Relaxed structures: P-3m1 La2O3(01-11) on R-3m RbHoS2(11-20)

2 cells of La2O3(01-11) on 1 of RbHoS2(11-20), with [11-2-3] along [1-100]; the film is strained by +1.3% and −4.3% in the plane and +1.3% along its normal. The learned potential PET-MAD placed the film on the substrate, for up to three pairs of terminations. DFT then relaxed up to 6 Å on each side of the interface, with the rest of the substrate held and the rest of the film rigid, and the same atoms of each slab alone.

The interface (9 Ho, 28 La, 42 O, 9 Rb and 18 S atoms), relaxed in r2SCAN+rVV10:
106
Lattice="6.9671 0 0 2.3224 7.6049 0 0 0 51.84" pbc="T T F"
Rb 0.001 0.001 6.766
S 2.493 2.395 7.049
S 6.801 5.215 7.049
Ho 4.647 3.806 7.467
Rb 3.485 0.001 9.022
Ho 1.162 3.805 8.981
S 5.857 2.247 9.162
S 3.435 5.362 9.161
S 2.33 2.349 11.135
S 6.962 5.257 11.136
Ho 4.645 3.804 11.213
Rb 2.326 7.604 11.176
Rb 3.484 0 13.182
S 5.806 2.338 13.182
Ho 1.161 3.802 13.182
S 3.484 5.267 13.182
Rb 0 0 15.194
S 2.322 2.338 15.194
Ho 4.645 3.802 15.194
S 6.967 5.267 15.194
Rb 3.484 0 17.205
S 5.806 2.338 17.205
Ho 1.161 3.802 17.205
S 3.484 5.267 17.205
Rb 6.939 0.006 19.189
S 2.334 2.351 19.214
Ho 4.656 3.809 19.168
S 6.96 5.249 19.21
S 3.448 5.346 21.17
Rb 3.432 0.089 21.325
S 5.84 2.284 21.255
Ho 1.175 3.786 21.304
Ho 4.628 3.879 22.997
S 6.921 5.344 23.077
Rb 2.334 7.528 23.281
S 2.369 2.465 23.359
O 4.709 4.086 25.133
O 3.723 0.238 25.601
La 6.434 5.621 25.969
La 5.314 1.811 26.114
O 8.882 7.153 26.295
La 2.815 4.628 26.483
La 1.787 0.867 26.578
O 7.55 3.211 26.555
O 3.395 2.531 27.238
O 4.448 6.123 27.193
O 6.988 5.545 28.3
O 5.786 1.682 28.37
La 7.452 3.308 28.99
La 8.622 7.068 28.995
O 1.649 0.876 29.111
O 2.732 4.692 29.195
La 5.023 6.093 29.496
La 3.856 2.3 29.561
O 4.318 0.066 30.247
O 5.476 3.893 30.24
O 1.1 3.127 31.322
O 2.261 6.93 31.322
La 1.563 0.891 32.008
La 2.724 4.693 32.008
O 3.827 2.303 32.269
O 4.988 6.105 32.269
La 6.091 3.715 32.528
La 7.252 7.517 32.528
O 6.552 1.48 33.218
O 7.713 5.282 33.218
O 2.041 0.773 34.326
O 3.202 4.576 34.326
La 3.665 2.339 35.012
La 4.826 6.142 35.012
O 5.929 3.751 35.273
O 7.09 7.554 35.273
La 7.032 1.361 35.532
La 8.193 5.163 35.532
O 1.686 2.928 36.221
O 2.847 6.73 36.221
O 4.143 2.222 37.33
O 5.304 6.024 37.33
La 5.767 3.788 38.016
La 6.928 7.59 38.016
O 6.869 1.397 38.277
O 8.031 5.2 38.277
La 2.167 2.809 38.535
La 3.328 6.611 38.535
O 2.627 0.574 39.225
O 3.788 4.376 39.225
O 6.322 3.644 40.303
O 7.483 7.447 40.303
La 6.785 1.423 40.967
La 7.946 5.225 40.967
O 2.066 2.833 41.345
O 3.227 6.635 41.345
La 3.196 0.432 41.556
La 4.357 4.234 41.556
O 4.849 2.007 42.193
O 6.01 5.809 42.193
O 7.273 1.293 43.253
O 8.434 5.095 43.253
La 1.912 2.876 43.913
La 3.074 6.679 43.913
O 2.995 0.494 44.076
O 4.156 4.296 44.076
La 5.353 1.873 44.484
La 6.514 5.675 44.484
O 7.015 3.443 45.086
O 8.177 7.245 45.086

The slab of R-3m RbHoS2(11-20) alone (9 Ho, 9 Rb and 18 S atoms), relaxed in r2SCAN+rVV10:
36
Lattice="6.9671 0 0 2.3224 7.6049 0 0 0 30.24" pbc="T T F"
Rb 0.001 0.001 6.691
S 2.493 2.395 6.975
S 6.801 5.215 6.975
Ho 4.647 3.806 7.392
Rb 3.485 0.001 8.947
Ho 1.162 3.805 8.907
S 5.857 2.247 9.087
S 3.435 5.362 9.087
S 2.33 2.349 11.061
Ho 4.645 3.804 11.138
S 6.962 5.257 11.062
Rb 2.326 7.604 11.101
Rb 3.484 0 13.108
S 5.806 2.338 13.108
Ho 1.161 3.802 13.108
S 3.484 5.267 13.108
Rb 0 0 15.119
S 2.322 2.338 15.119
Ho 4.645 3.802 15.119
S 6.967 5.267 15.119
Rb 3.484 0 17.13
S 5.806 2.338 17.13
Ho 1.161 3.802 17.13
S 3.484 5.267 17.13
Rb 0.001 -0.001 19.116
Ho 4.646 3.803 19.07
S 2.325 2.36 19.158
S 6.965 5.246 19.158
S 5.851 2.261 21.114
S 3.441 5.344 21.114
Rb 3.484 0.001 21.259
Ho 1.162 3.803 21.307
Ho 4.646 3.802 22.785
S 2.497 2.415 23.214
S 6.794 5.193 23.213
Rb 2.329 7.6 23.526

The strained slab of P-3m1 La2O3(01-11) alone (28 La and 42 O atoms), relaxed in r2SCAN+rVV10:
70
Lattice="6.9671 0 0 2.3224 7.6049 0 0 0 33.6" pbc="T T F"
O 3.589 0.28 6.951
O 4.75 4.082 6.951
La 5.234 1.852 7.564
La 6.395 5.655 7.564
O 7.611 3.246 7.958
O 8.772 7.048 7.958
La 1.71 0.852 8.129
La 2.871 4.654 8.129
O 3.321 2.437 8.795
O 4.482 6.24 8.795
O 5.777 1.716 9.851
O 6.938 5.519 9.851
La 7.416 3.295 10.509
La 8.577 7.097 10.509
O 1.582 0.892 10.71
O 2.743 4.694 10.71
La 3.831 2.302 11.084
La 4.992 6.104 11.084
O 4.288 0.085 11.773
O 5.449 3.887 11.773
O 1.043 3.144 12.85
O 2.204 6.946 12.85
La 1.506 0.907 13.536
La 2.667 4.71 13.536
O 3.77 2.319 13.797
O 4.931 6.121 13.797
La 6.034 3.731 14.056
La 7.196 7.533 14.056
O 6.495 1.496 14.745
O 7.656 5.298 14.745
O 1.984 0.789 15.854
O 3.145 4.592 15.854
La 3.608 2.356 16.54
La 4.769 6.158 16.54
O 5.872 3.767 16.801
O 7.033 7.57 16.801
La 6.975 1.377 17.059
La 8.136 5.179 17.059
O 1.629 2.944 17.749
O 2.791 6.747 17.749
O 4.086 2.238 18.857
O 5.247 6.04 18.857
La 4.549 0.001 19.544
La 5.71 3.804 19.544
O 6.813 1.413 19.805
O 7.974 5.216 19.805
La 2.11 2.825 20.063
La 3.271 6.628 20.063
O 2.57 0.59 20.753
O 3.731 4.393 20.753
O 6.265 3.661 21.831
O 7.426 7.463 21.831
La 6.729 1.439 22.494
La 7.89 5.241 22.494
O 2.009 2.849 22.873
O 3.17 6.651 22.873
La 3.139 0.448 23.083
La 4.3 4.251 23.083
O 4.792 2.023 23.721
O 5.953 5.825 23.721
O 7.216 1.309 24.78
O 8.377 5.112 24.78
La 1.856 2.892 25.44
La 3.017 6.695 25.44
O 2.938 0.51 25.604
O 4.1 4.312 25.604
La 5.296 1.889 26.011
La 6.457 5.691 26.011
O 6.958 3.459 26.613
O 8.12 7.261 26.613
